Relaxed structures from a DFT study of N at the coincidence interface of Ir(111) with N-terminated wurtzite AlN(000-1)

They can include metastable forms and reference structures, such as a clean host or a free molecule. Learned potentials proposed many of the starting structures, and made any amorphous part.

A periodic cell (Al36Ir68N37), relaxed in r2SCAN with the first 30 atoms held:
141
Lattice="8.1561 4.7089 0 -8.1561 4.7089 0 0 0 23.4527" pbc="T T T"
N -0.908 1.564 20.079
N -3.626 3.134 20.088
N 1.811 3.134 20.088
N -3.626 6.273 20.079
N 1.811 6.273 20.079
N -0.908 7.843 20.088
N -6.345 4.703 20.174
N -0.908 4.703 20.174
N 4.53 4.703 20.174
Al -2.703 1.592 20.73
Al 2.735 1.592 20.73
Al 0.014 3.104 20.73
Al -2.753 4.704 20.73
Al 2.684 4.704 20.73
Al 8.121 4.704 20.73
Al 0.016 6.301 20.73
Al -2.704 7.813 20.73
Al 2.733 7.813 20.73
Ir -2.273 2.333 23.183
Ir 3.165 2.333 23.183
Ir 0.44 2.362 23.183
Ir -6.345 4.703 23.171
Ir -3.609 4.707 23.183
Ir -0.908 4.703 23.171
Ir 1.828 4.707 23.183
Ir 4.53 4.703 23.171
Ir 7.265 4.707 23.183
Ir 0.446 7.042 23.183
Ir -2.278 7.071 23.183
Ir 3.159 7.071 23.183
Ir -0.918 1.566 1.944
Ir 1.808 1.564 1.932
Ir -5.007 3.917 1.93
Ir -2.276 3.933 1.927
Ir 0.431 3.915 1.931
Ir 3.154 3.933 1.931
Ir 5.869 3.913 1.928
Ir -3.637 6.275 1.948
Ir -0.906 6.271 1.929
Ir 1.8 6.279 1.943
Ir 4.527 6.267 1.938
Ir 0.441 8.647 1.934
Ir -3.644 3.137 4.12
Ir 1.794 3.138 4.135
Ir -2.274 5.503 4.144
Ir 0.441 5.478 4.147
Ir -0.923 7.857 4.134
Ir 0.446 0.805 4.166
Ir -0.935 3.141 4.159
Ir 4.494 3.15 4.155
Ir -5.003 5.478 4.161
Ir 3.155 5.497 4.166
Ir 5.876 5.476 4.151
Ir 1.782 7.857 4.155
Ir -3.663 4.712 6.348
Ir -2.298 7.061 6.34
Ir -2.29 2.352 6.353
Ir 0.415 2.375 6.424
Ir 3.134 2.363 6.372
Ir -6.379 4.711 6.376
Ir -0.933 4.715 6.353
Ir 1.765 4.703 6.393
Ir 4.498 4.71 6.369
Ir 7.224 4.708 6.361
Ir 0.431 7.057 6.358
Ir 3.145 7.061 6.36
Ir -2.351 3.903 8.488
Ir -0.978 6.336 8.535
Ir -0.952 1.556 8.643
Ir 3.118 3.909 8.597
Ir 5.862 3.939 8.568
Ir -5.002 3.964 8.583
Ir -3.668 6.285 8.597
Ir 1.818 6.316 8.605
Ir 4.485 6.29 8.596
Ir 0.411 8.606 8.6
Ir 1.725 1.607 8.652
Ir 0.323 3.907 8.758
N -0.555 4.231 10.53
Ir 0.328 0.543 10.719
Ir 4.809 3.117 10.727
Ir -2.345 5.242 10.676
Ir 3.045 5.284 10.734
Ir 5.759 5.608 10.713
Ir -5.078 5.702 10.733
Ir 0.311 5.903 10.735
Ir 2.14 7.856 10.756
N -2.624 1.522 12.665
N -5.408 3.125 12.735
N -8.096 4.723 12.71
N -2.614 4.71 12.684
N 2.791 4.74 12.718
N -5.342 6.223 12.728
N -2.709 7.828 12.72
N 0.063 6.263 12.753
N 0.088 3.105 12.88
Al -3.554 3.121 13.154
Al 1.877 3.12 13.2
Al -0.867 7.849 13.191
Al -0.827 1.59 13.275
Al -0.813 4.644 13.272
Al -6.298 4.7 13.273
Al 4.586 4.7 13.274
Al -3.549 6.242 13.289
Al 1.862 6.266 13.307
N -3.576 3.125 15.096
N 1.902 3.128 15.148
N -0.87 7.841 15.12
N -0.877 1.54 15.187
N -6.306 4.699 15.167
N -0.867 4.71 15.176
N 4.577 4.703 15.163
N -3.573 6.257 15.179
N 1.855 6.268 15.191
Al -2.681 1.561 15.734
Al -5.387 3.136 15.726
Al 0.059 3.127 15.675
Al -8.121 4.692 15.736
Al -2.668 4.685 15.732
Al 2.77 4.692 15.746
Al -5.393 6.266 15.739
Al 0.027 6.273 15.734
Al -2.675 7.842 15.732
N -5.41 3.139 17.628
N 0.028 3.137 17.61
N -8.126 4.693 17.637
N -2.689 4.691 17.634
N 2.752 4.7 17.643
N -5.417 6.261 17.639
N 0.015 6.269 17.635
N 5.45 6.268 17.635
N -2.697 7.847 17.633
Al -0.882 1.566 18.182
Al -3.604 3.13 18.206
Al 1.831 3.129 18.196
Al -6.322 4.699 18.227
Al -0.88 4.694 18.216
Al 4.553 4.702 18.23
Al -3.602 6.267 18.192
Al 1.833 6.272 18.19
Al -0.886 7.84 18.206

A slab (Al36Ir69N37, net moment 2.7 μB), relaxed in r2SCAN with the first 30 atoms held:
142
Lattice="8.1561 4.7089 0 -8.1561 4.7089 0 0 0 34.36" pbc="T T F"
N -0.908 1.564 13.789
N -3.626 3.134 13.798
N 1.811 3.134 13.798
N -3.626 6.273 13.789
N 1.811 6.273 13.789
N -0.908 7.843 13.798
N -6.345 4.703 13.885
N -0.908 4.703 13.885
N 4.53 4.703 13.885
Al -2.703 1.592 14.441
Al 2.735 1.592 14.441
Al 0.014 3.104 14.441
Al -2.753 4.704 14.441
Al 2.684 4.704 14.441
Al 8.121 4.704 14.441
Al 0.016 6.301 14.441
Al -2.704 7.813 14.441
Al 2.733 7.813 14.441
Ir -2.273 2.333 16.893
Ir 3.165 2.333 16.893
Ir 0.44 2.362 16.893
Ir -6.345 4.703 16.882
Ir -3.609 4.707 16.893
Ir -0.908 4.703 16.882
Ir 1.828 4.707 16.893
Ir 4.53 4.703 16.882
Ir 7.265 4.707 16.893
Ir 0.446 7.042 16.893
Ir -2.278 7.071 16.893
Ir 3.159 7.071 16.893
N 2.725 4.702 4.215
N 2.733 4.701 5.309
N -2.72 1.585 6.525
N -5.416 3.138 6.526
N -0.012 3.146 6.526
N -5.416 6.268 6.526
N -0.012 6.26 6.526
N -2.72 7.821 6.525
N -2.718 4.703 6.667
N 0.001 9.412 6.658
Al -0.944 1.632 6.932
Al -6.262 4.703 6.926
Al -0.944 7.774 6.931
Al -3.649 3.087 6.957
Al -0.851 4.703 6.951
Al -3.65 6.319 6.958
Al 1.631 2.816 7.066
Al 4.897 4.703 7.055
Al 1.631 6.59 7.067
N -0.901 1.555 8.917
N -3.619 3.145 8.928
N 1.824 3.154 8.897
N -6.355 4.703 8.904
N -0.92 4.703 8.917
N 4.505 4.703 8.884
N -3.619 6.262 8.93
N 1.824 6.253 8.899
N -0.901 7.852 8.915
Al -2.718 1.579 9.428
Al -0.022 3.144 9.429
Al -5.424 3.151 9.429
Al -5.425 6.256 9.429
Al -0.022 6.263 9.429
Al -2.717 7.828 9.428
Al 0.004 9.412 9.447
Al -2.715 4.703 9.452
Al 2.722 4.703 9.461
N -0.001 3.141 11.354
N 5.431 3.145 11.354
N -2.711 4.702 11.375
N 2.726 4.702 11.362
N -5.445 6.269 11.354
N -0.002 6.266 11.354
N 5.43 6.262 11.354
N 2.712 7.848 11.354
N 0.008 9.411 11.369
Al -0.907 1.563 11.886
Al -3.626 3.132 11.892
Al 1.81 3.131 11.898
Al -6.345 4.703 11.917
Al -0.906 4.703 11.918
Al 4.534 4.703 11.926
Al -3.626 6.274 11.886
Al 1.81 6.276 11.893
Al -0.907 7.844 11.891
Ir -0.91 1.563 19.11
Ir 1.82 1.558 19.092
Ir -4.998 3.912 19.091
Ir -2.269 3.93 19.093
Ir 0.44 3.912 19.091
Ir 3.168 3.93 19.093
Ir 5.877 3.912 19.091
Ir -3.628 6.272 19.11
Ir -0.898 6.267 19.093
Ir 1.809 6.272 19.11
Ir 4.539 6.267 19.093
Ir 0.449 8.639 19.093
Ir 0.455 0.785 21.32
Ir -3.628 3.134 21.294
Ir -0.916 3.139 21.311
Ir 1.809 3.134 21.294
Ir 4.521 3.139 21.311
Ir -4.988 5.48 21.309
Ir -2.264 5.494 21.32
Ir 0.449 5.479 21.31
Ir 3.173 5.494 21.32
Ir 5.886 5.48 21.31
Ir -0.909 7.843 21.294
Ir 1.803 7.848 21.311
Ir -2.269 2.353 23.531
Ir 0.454 2.353 23.541
Ir 3.168 2.353 23.531
Ir -6.344 4.703 23.516
Ir -3.631 4.702 23.541
Ir -0.906 4.703 23.516
Ir 1.807 4.701 23.541
Ir 4.531 4.703 23.516
Ir 7.244 4.702 23.541
Ir -2.264 7.062 23.541
Ir 0.45 7.062 23.531
Ir 3.173 7.062 23.541
Ir -0.897 1.563 25.747
Ir -2.291 3.9 25.748
Ir 3.147 3.9 25.748
Ir -3.616 6.271 25.747
Ir 1.822 6.271 25.747
Ir 0.428 8.608 25.747
Ir 1.818 1.593 25.752
Ir -4.964 3.908 25.774
Ir 0.473 3.908 25.774
Ir 5.91 3.908 25.773
Ir -0.9 6.301 25.751
Ir 4.537 6.301 25.752
Ir 0.522 0.723 27.828
Ir -2.193 5.438 27.828
Ir 3.244 5.433 27.828
Ir -1.002 3.129 27.857
Ir 4.437 3.126 27.858
Ir -5.008 5.585 27.862
Ir 0.431 5.585 27.863
Ir 5.87 5.584 27.863
Ir 1.716 7.837 27.857

A slab (Al36Ir69N36, net moment 5.9 μB), relaxed in r2SCAN with the first 30 atoms held:
141
Lattice="8.1561 4.7089 0 -8.1561 4.7089 0 0 0 34.36" pbc="T T F"
N -0.908 1.564 13.789
N -3.626 3.134 13.798
N 1.811 3.134 13.798
N -3.626 6.273 13.789
N 1.811 6.273 13.789
N -0.908 7.843 13.798
N -6.345 4.703 13.885
N -0.908 4.703 13.885
N 4.53 4.703 13.885
Al -2.703 1.592 14.441
Al 2.735 1.592 14.441
Al 0.014 3.104 14.441
Al -2.753 4.704 14.441
Al 2.684 4.704 14.441
Al 8.121 4.704 14.441
Al 0.016 6.301 14.441
Al -2.704 7.813 14.441
Al 2.733 7.813 14.441
Ir -2.273 2.333 16.893
Ir 3.165 2.333 16.893
Ir 0.44 2.362 16.893
Ir -6.345 4.703 16.882
Ir -3.609 4.707 16.893
Ir -0.908 4.703 16.882
Ir 1.828 4.707 16.893
Ir 4.53 4.703 16.882
Ir 7.265 4.707 16.893
Ir 0.446 7.042 16.893
Ir -2.278 7.071 16.893
Ir 3.159 7.071 16.893
N 0.001 3.129 6.5
N -2.718 7.838 6.5
N 2.719 7.838 6.5
N -2.72 4.7 6.635
N 2.718 4.7 6.635
N -5.437 6.27 6.635
N 0.001 6.27 6.635
N 5.438 6.27 6.635
N -0.001 9.409 6.635
Al -0.87 1.624 6.965
Al -3.698 3.13 6.965
Al 1.74 3.13 6.964
Al -6.307 4.637 6.956
Al -0.87 4.637 6.956
Al 4.567 4.637 6.956
Al -3.589 6.333 6.965
Al 1.849 6.333 6.965
Al -0.979 7.839 6.965
N -0.915 1.549 8.91
N -3.61 3.132 8.908
N 1.827 3.132 8.908
N -6.352 4.716 8.896
N -0.915 4.716 8.896
N 4.522 4.716 8.896
N -3.634 6.258 8.91
N 1.804 6.258 8.91
N -0.892 7.841 8.908
Al -0.003 3.137 9.41
Al -2.722 7.846 9.41
Al 2.716 7.846 9.41
Al -2.715 4.702 9.451
Al 2.722 4.702 9.451
Al -5.441 6.268 9.451
Al -0.004 6.268 9.451
Al 5.434 6.268 9.451
Al 0.003 9.411 9.451
N -0.005 3.141 11.34
N 5.432 3.141 11.34
N 2.714 7.85 11.34
N -2.711 4.702 11.362
N 2.726 4.702 11.362
N -5.444 6.265 11.362
N -0.006 6.265 11.362
N 5.431 6.265 11.362
N 0.008 9.411 11.362
Al -0.906 1.565 11.893
Al -3.628 3.133 11.898
Al 1.809 3.133 11.898
Al -6.344 4.7 11.927
Al -0.906 4.7 11.927
Al 4.531 4.7 11.927
Al -3.625 6.274 11.893
Al 1.813 6.274 11.893
Al -0.91 7.842 11.898
Ir -0.911 1.564 19.11
Ir 1.819 1.558 19.093
Ir -4.998 3.912 19.091
Ir -2.27 3.93 19.093
Ir 0.439 3.913 19.091
Ir 3.167 3.93 19.093
Ir 5.877 3.912 19.091
Ir -3.629 6.273 19.11
Ir -0.899 6.267 19.093
Ir 1.808 6.273 19.11
Ir 4.538 6.267 19.093
Ir 0.449 8.639 19.093
Ir 0.454 0.786 21.32
Ir -3.629 3.135 21.294
Ir -0.917 3.14 21.312
Ir 1.808 3.135 21.294
Ir 4.521 3.14 21.312
Ir -4.989 5.48 21.31
Ir -2.265 5.495 21.32
Ir 0.448 5.48 21.31
Ir 3.172 5.495 21.321
Ir 5.886 5.48 21.31
Ir -0.91 7.844 21.294
Ir 1.802 7.849 21.312
Ir -2.27 2.353 23.531
Ir 0.453 2.354 23.541
Ir 3.167 2.354 23.531
Ir -6.345 4.704 23.517
Ir -3.632 4.702 23.541
Ir -0.908 4.704 23.516
Ir 1.805 4.703 23.541
Ir 4.53 4.704 23.516
Ir 7.243 4.702 23.541
Ir -2.266 7.063 23.542
Ir 0.448 7.063 23.531
Ir 3.171 7.063 23.541
Ir -0.898 1.563 25.747
Ir -2.292 3.9 25.748
Ir 3.145 3.901 25.748
Ir -3.617 6.273 25.747
Ir 1.819 6.273 25.748
Ir 0.426 8.61 25.749
Ir 1.817 1.593 25.752
Ir -4.966 3.909 25.774
Ir 0.471 3.909 25.774
Ir 5.909 3.909 25.775
Ir -0.903 6.302 25.753
Ir 4.535 6.302 25.752
Ir 0.525 0.729 27.829
Ir -2.198 5.432 27.828
Ir 3.24 5.437 27.828
Ir -1.002 3.127 27.858
Ir 4.432 3.13 27.857
Ir -5.006 5.584 27.864
Ir 0.428 5.586 27.863
Ir 5.864 5.586 27.863
Ir 1.716 7.838 27.858

A slab (Al36Ir69N37, net moment 5.9 μB), relaxed in r2SCAN with the first 30 atoms held:
142
Lattice="8.1561 4.7089 0 -8.1561 4.7089 0 0 0 34.36" pbc="T T F"
N -0.908 1.564 13.789
N -3.626 3.134 13.798
N 1.811 3.134 13.798
N -3.626 6.273 13.789
N 1.811 6.273 13.789
N -0.908 7.843 13.798
N -6.345 4.703 13.885
N -0.908 4.703 13.885
N 4.53 4.703 13.885
Al -2.703 1.592 14.441
Al 2.735 1.592 14.441
Al 0.014 3.104 14.441
Al -2.753 4.704 14.441
Al 2.684 4.704 14.441
Al 8.121 4.704 14.441
Al 0.016 6.301 14.441
Al -2.704 7.813 14.441
Al 2.733 7.813 14.441
Ir -2.273 2.333 16.893
Ir 3.165 2.333 16.893
Ir 0.44 2.362 16.893
Ir -6.345 4.703 16.882
Ir -3.609 4.707 16.893
Ir -0.908 4.703 16.882
Ir 1.828 4.707 16.893
Ir 4.53 4.703 16.882
Ir 7.265 4.707 16.893
Ir 0.446 7.042 16.893
Ir -2.278 7.071 16.893
Ir 3.159 7.071 16.893
N -2.717 1.569 6.5
N -5.436 6.278 6.5
N 0.001 6.278 6.5
N 0.001 3.136 6.635
N -2.719 4.707 6.635
N 2.718 4.707 6.635
N -2.718 7.845 6.635
N 2.72 7.845 6.635
N -0.001 9.416 6.635
Al -0.979 1.567 6.965
Al -3.588 3.074 6.965
Al 1.85 3.074 6.965
Al -6.307 4.77 6.956
Al -0.869 4.77 6.956
Al 4.568 4.77 6.956
Al -3.698 6.276 6.965
Al 1.74 6.276 6.965
Al -0.869 7.783 6.965
N -0.892 1.565 8.91
N -3.634 3.148 8.908
N 1.804 3.148 8.908
N -6.352 4.691 8.896
N -0.915 4.691 8.896
N 4.522 4.691 8.896
N -3.61 6.274 8.91
N 1.827 6.274 8.91
N -0.915 7.857 8.908
Al -5.441 6.271 9.41
Al -0.004 6.271 9.41
Al 5.434 6.271 9.41
Al -0.003 3.139 9.451
Al 5.435 3.139 9.451
Al -2.715 4.704 9.451
Al 2.722 4.704 9.451
Al 2.716 7.848 9.451
Al 0.004 9.413 9.451
N -5.444 6.266 11.34
N -0.006 6.266 11.341
N 5.431 6.266 11.34
N -5.442 3.142 11.362
N -0.005 3.142 11.362
N 5.432 3.142 11.362
N -2.711 4.703 11.362
N 2.726 4.703 11.362
N 0.008 9.412 11.362
Al -0.91 1.565 11.893
Al -3.625 3.132 11.898
Al 1.812 3.132 11.898
Al -6.344 4.706 11.927
Al -0.906 4.706 11.927
Al 4.531 4.706 11.927
Al -3.628 6.274 11.893
Al 1.809 6.274 11.893
Al -0.906 7.841 11.898
Ir -0.91 1.563 19.106
Ir 1.821 1.558 19.093
Ir -4.998 3.911 19.087
Ir -2.271 3.93 19.094
Ir 0.44 3.913 19.093
Ir 3.168 3.931 19.089
Ir 5.876 3.91 19.092
Ir -3.629 6.272 19.11
Ir -0.9 6.266 19.088
Ir 1.808 6.272 19.111
Ir 4.537 6.267 19.094
Ir 0.449 8.637 19.094
Ir 0.454 0.784 21.316
Ir -3.625 3.132 21.295
Ir -0.916 3.136 21.312
Ir 1.807 3.132 21.291
Ir 4.521 3.138 21.314
Ir -4.987 5.477 21.312
Ir -2.263 5.491 21.316
Ir 0.448 5.48 21.312
Ir 3.176 5.494 21.316
Ir 5.889 5.48 21.31
Ir -0.91 7.845 21.292
Ir 1.804 7.848 21.313
Ir 3.169 2.347 23.534
Ir -2.276 2.354 23.539
Ir 0.462 2.355 23.537
Ir -6.345 4.702 23.515
Ir -3.627 4.703 23.542
Ir -0.909 4.703 23.515
Ir 1.805 4.704 23.537
Ir 4.528 4.702 23.513
Ir 7.245 4.693 23.539
Ir -2.269 7.06 23.538
Ir 0.452 7.061 23.535
Ir 3.172 7.056 23.542
Ir -0.908 1.563 25.706
Ir 3.143 3.906 25.738
Ir -3.622 6.269 25.744
Ir -0.91 6.3 25.747
Ir 1.814 6.274 25.745
Ir 1.802 1.584 25.758
Ir -4.971 3.909 25.766
Ir -2.285 3.892 25.766
Ir 0.465 3.897 25.764
Ir 5.915 3.917 25.768
Ir 4.543 6.301 25.771
Ir 0.428 8.624 25.759
Ir 4.458 3.131 27.841
Ir -2.254 5.458 27.83
Ir 0.444 5.545 27.846
Ir 3.184 5.457 27.828
Ir 0.573 0.713 27.899
Ir -0.898 3.234 27.898
Ir 5.814 5.437 27.898
Ir -4.972 5.569 27.86
Ir 1.743 7.81 27.855
N -0.881 1.556 28.848

A slab (Al36Ir69N37, net moment 5.9 μB), relaxed in r2SCAN with the first 30 atoms held:
142
Lattice="8.1561 4.7089 0 -8.1561 4.7089 0 0 0 34.36" pbc="T T F"
N -0.908 1.564 13.789
N -3.626 3.134 13.798
N 1.811 3.134 13.798
N -3.626 6.273 13.789
N 1.811 6.273 13.789
N -0.908 7.843 13.798
N -6.345 4.703 13.885
N -0.908 4.703 13.885
N 4.53 4.703 13.885
Al -2.703 1.592 14.441
Al 2.735 1.592 14.441
Al 0.014 3.104 14.441
Al -2.753 4.704 14.441
Al 2.684 4.704 14.441
Al 8.121 4.704 14.441
Al 0.016 6.301 14.441
Al -2.704 7.813 14.441
Al 2.733 7.813 14.441
Ir -2.273 2.333 16.893
Ir 3.165 2.333 16.893
Ir 0.44 2.362 16.893
Ir -6.345 4.703 16.882
Ir -3.609 4.707 16.893
Ir -0.908 4.703 16.882
Ir 1.828 4.707 16.893
Ir 4.53 4.703 16.882
Ir 7.265 4.707 16.893
Ir 0.446 7.042 16.893
Ir -2.278 7.071 16.893
Ir 3.159 7.071 16.893
N -2.717 1.569 6.5
N -5.436 6.278 6.5
N 0.001 6.277 6.5
N 0.001 3.136 6.635
N -2.719 4.707 6.635
N 2.718 4.707 6.635
N -2.718 7.845 6.635
N 2.719 7.845 6.635
N 0 9.416 6.635
Al -0.979 1.567 6.966
Al -3.588 3.074 6.965
Al 1.849 3.074 6.965
Al -6.307 4.77 6.957
Al -0.87 4.77 6.956
Al 4.568 4.77 6.957
Al -3.697 6.276 6.966
Al 1.74 6.276 6.966
Al -0.869 7.783 6.965
N -0.891 1.565 8.91
N -3.633 3.148 8.908
N 1.804 3.148 8.908
N -6.352 4.691 8.896
N -0.914 4.691 8.896
N 4.523 4.691 8.897
N -3.61 6.274 8.91
N 1.827 6.274 8.91
N -0.914 7.857 8.908
Al -5.44 6.271 9.41
Al -0.003 6.271 9.41
Al 5.434 6.271 9.41
Al -0.002 3.139 9.451
Al 5.435 3.139 9.451
Al -2.715 4.704 9.451
Al 2.723 4.704 9.451
Al 2.716 7.848 9.451
Al 0.004 9.413 9.451
N -5.444 6.267 11.341
N -0.006 6.267 11.341
N 5.431 6.267 11.341
N -5.442 3.143 11.362
N -0.005 3.143 11.362
N 5.433 3.143 11.362
N -8.148 4.703 11.362
N -2.711 4.703 11.362
N 2.727 4.703 11.362
Al -0.91 1.565 11.893
Al -3.625 3.132 11.898
Al 1.813 3.132 11.898
Al -6.343 4.706 11.927
Al -0.906 4.706 11.927
Al 4.532 4.706 11.927
Al -3.628 6.274 11.893
Al 1.809 6.274 11.893
Al -0.906 7.841 11.898
Ir -0.908 1.561 19.11
Ir 1.822 1.555 19.092
Ir -4.996 3.91 19.088
Ir -2.267 3.929 19.091
Ir 0.442 3.912 19.09
Ir 3.169 3.929 19.096
Ir 5.878 3.909 19.091
Ir -3.627 6.27 19.111
Ir -0.897 6.265 19.096
Ir 1.811 6.271 19.111
Ir 4.54 6.264 19.091
Ir 0.451 8.637 19.092
Ir 0.456 0.784 21.313
Ir -3.627 3.133 21.289
Ir -0.917 3.14 21.308
Ir 1.812 3.131 21.293
Ir 4.524 3.135 21.316
Ir -4.985 5.474 21.31
Ir -2.266 5.489 21.325
Ir 0.454 5.478 21.314
Ir 3.176 5.496 21.325
Ir 5.885 5.478 21.308
Ir -0.907 7.841 21.293
Ir 1.808 7.847 21.31
Ir 0.456 2.347 23.529
Ir 3.171 2.34 23.535
Ir -2.268 2.351 23.528
Ir -6.341 4.7 23.53
Ir -0.899 4.702 23.509
Ir 1.814 4.695 23.543
Ir 4.534 4.695 23.509
Ir 7.251 4.701 23.528
Ir -2.256 7.057 23.542
Ir 0.46 7.063 23.534
Ir -3.633 4.695 23.555
Ir 3.176 7.065 23.555
Ir -0.913 1.569 25.735
Ir 1.8 1.601 25.746
Ir -2.257 3.91 25.745
Ir 3.171 3.881 25.743
Ir 1.83 6.244 25.736
Ir -3.591 6.272 25.736
Ir -0.876 6.29 25.745
Ir 4.542 6.266 25.746
Ir 0.413 8.616 25.741
Ir -4.898 3.868 25.81
Ir 0.477 3.902 25.768
Ir 5.915 3.904 25.767
Ir 0.403 0.791 27.825
Ir 3.226 5.319 27.837
Ir -2.096 5.516 27.838
Ir -0.977 3.131 27.854
Ir 4.517 3.079 27.878
N -4.793 3.813 27.93
Ir 0.498 5.536 27.879
Ir 5.863 5.558 27.857
Ir -5.069 5.689 27.903
Ir 1.602 7.823 27.902

A slab (Al36Ir68N37, net moment 5.9 μB), relaxed in r2SCAN with the first 30 atoms held:
141
Lattice="8.1561 4.7089 0 -8.1561 4.7089 0 0 0 34.36" pbc="T T F"
N -0.908 1.564 13.789
N -3.626 3.134 13.798
N 1.811 3.134 13.798
N -3.626 6.273 13.789
N 1.811 6.273 13.789
N -0.908 7.843 13.798
N -6.345 4.703 13.885
N -0.908 4.703 13.885
N 4.53 4.703 13.885
Al -2.703 1.592 14.441
Al 2.735 1.592 14.441
Al 0.014 3.104 14.441
Al -2.753 4.704 14.441
Al 2.684 4.704 14.441
Al 8.121 4.704 14.441
Al 0.016 6.301 14.441
Al -2.704 7.813 14.441
Al 2.733 7.813 14.441
Ir -2.273 2.333 16.893
Ir 3.165 2.333 16.893
Ir 0.44 2.362 16.893
Ir -6.345 4.703 16.882
Ir -3.609 4.707 16.893
Ir -0.908 4.703 16.882
Ir 1.828 4.707 16.893
Ir 4.53 4.703 16.882
Ir 7.265 4.707 16.893
Ir 0.446 7.042 16.893
Ir -2.278 7.071 16.893
Ir 3.159 7.071 16.893
N -2.717 1.569 6.5
N -5.436 6.277 6.5
N 0.001 6.277 6.5
N 0.001 3.136 6.635
N -2.719 4.707 6.635
N 2.718 4.707 6.635
N -2.718 7.845 6.635
N 2.719 7.845 6.635
N -0.001 9.416 6.635
Al -0.979 1.567 6.966
Al -3.588 3.074 6.965
Al 1.849 3.074 6.965
Al -6.307 4.77 6.956
Al -0.87 4.77 6.956
Al 4.568 4.77 6.957
Al -3.698 6.276 6.966
Al 1.74 6.276 6.966
Al -0.869 7.783 6.965
N -0.891 1.565 8.91
N -3.633 3.148 8.908
N 1.804 3.148 8.908
N -6.352 4.691 8.896
N -0.915 4.691 8.896
N 4.523 4.691 8.896
N -3.61 6.274 8.91
N 1.827 6.274 8.91
N -0.915 7.857 8.908
Al -5.441 6.271 9.41
Al -0.003 6.271 9.41
Al 5.434 6.271 9.41
Al -0.003 3.139 9.451
Al 5.435 3.139 9.451
Al -2.715 4.704 9.451
Al 2.722 4.704 9.451
Al 2.716 7.848 9.451
Al 0.004 9.413 9.451
N -5.443 6.267 11.341
N -0.006 6.267 11.341
N 5.431 6.266 11.341
N -5.442 3.142 11.362
N -0.005 3.143 11.362
N 5.432 3.142 11.362
N -2.711 4.703 11.362
N 2.727 4.703 11.362
N 0.008 9.412 11.362
Al -0.91 1.565 11.893
Al -3.625 3.132 11.898
Al 1.813 3.132 11.898
Al -6.343 4.706 11.927
Al -0.906 4.706 11.927
Al 4.531 4.706 11.927
Al -3.628 6.274 11.893
Al 1.809 6.274 11.893
Al -0.906 7.841 11.898
Ir -0.91 1.564 19.105
Ir 1.821 1.558 19.09
Ir -4.995 3.911 19.089
Ir -2.267 3.929 19.097
Ir 0.44 3.914 19.092
Ir 3.17 3.928 19.092
Ir 5.877 3.911 19.093
Ir -3.624 6.271 19.109
Ir -0.897 6.266 19.091
Ir 1.813 6.27 19.109
Ir 4.54 6.266 19.096
Ir 0.449 8.639 19.091
Ir 0.46 0.782 21.31
Ir -3.618 3.129 21.296
Ir -0.904 3.135 21.315
Ir 1.81 3.132 21.291
Ir 4.514 3.134 21.32
Ir -4.989 5.481 21.301
Ir -2.264 5.491 21.324
Ir 0.451 5.492 21.321
Ir 3.177 5.496 21.325
Ir 5.897 5.473 21.314
Ir -0.907 7.845 21.29
Ir 1.802 7.852 21.302
Ir 0.457 2.344 23.547
Ir -2.268 2.352 23.524
Ir 3.182 2.351 23.53
Ir -6.342 4.703 23.519
Ir -3.622 4.709 23.539
Ir -0.903 4.699 23.519
Ir 1.808 4.684 23.527
Ir 4.537 4.702 23.519
Ir 7.255 4.704 23.548
Ir 0.457 7.05 23.529
Ir -2.249 7.071 23.527
Ir 3.171 7.052 23.54
Ir 1.82 1.549 25.742
Ir -4.986 3.922 25.71
Ir -2.283 3.897 25.716
Ir 3.15 3.893 25.744
Ir -3.63 6.292 25.75
Ir -0.893 6.305 25.743
Ir 1.796 6.271 25.749
Ir 4.54 6.299 25.716
Ir 0.471 8.63 25.74
Ir -0.867 1.544 25.77
Ir 0.492 3.864 25.796
Ir 5.96 3.915 25.798
Ir -1.08 3.167 27.827
Ir 4.455 3.176 27.84
Ir -2.233 5.417 27.811
Ir 0.383 5.538 27.841
Ir 3.244 5.492 27.812
Ir 5.776 5.625 27.826
Ir -4.819 5.582 27.957
Ir 1.821 7.659 27.954
N -5.846 4.42 28.892
